Relaxed crystal structures

CaAlAs (I4/mmm), relaxed in PBEsol:
{"group": "I4/mmm", "cell": {"a": 4.156, "c": 14.559}, "sites": [["Ca", "4e", 0, 0, 0.1647], ["Al", "4c", 0, 0.5, 0], ["As", "4e", 0, 0, 0.3696]]}

CaMgPt (I4/mmm), relaxed in PBEsol:
{"group": "I4/mmm", "cell": {"a": 4.184, "c": 14.828}, "sites": [["Ca", "4e", 0, 0, 0.1792], ["Mg", "4c", 0, 0.5, 0], ["Pt", "4e", 0, 0, 0.3836]]}

CaAu2 (I4/mmm), relaxed in PBEsol:
{"group": "I4/mmm", "cell": {"a": 4.179, "c": 14.914}, "sites": [["Ca", "4e", 0, 0, 0.1651], ["Au", "4c", 0, 0.5, 0], ["Au", "4e", 0, 0, 0.369]]}

Ca2Au (I4/mmm), relaxed in PBEsol:
{"group": "I4/mmm", "cell": {"a": 4.583, "c": 16.035}, "sites": [["Ca", "4e", 0, 0, 0.1837], ["Ca", "4c", 0, 0.5, 0], ["Au", "4e", 0, 0, 0.3727]]}

CaMgAu (I4/mmm), relaxed in PBEsol:
{"group": "I4/mmm", "cell": {"a": 4.268, "c": 15.408}, "sites": [["Ca", "4e", 0, 0, 0.1775], ["Mg", "4c", 0, 0.5, 0], ["Au", "4e", 0, 0, 0.3795]]}
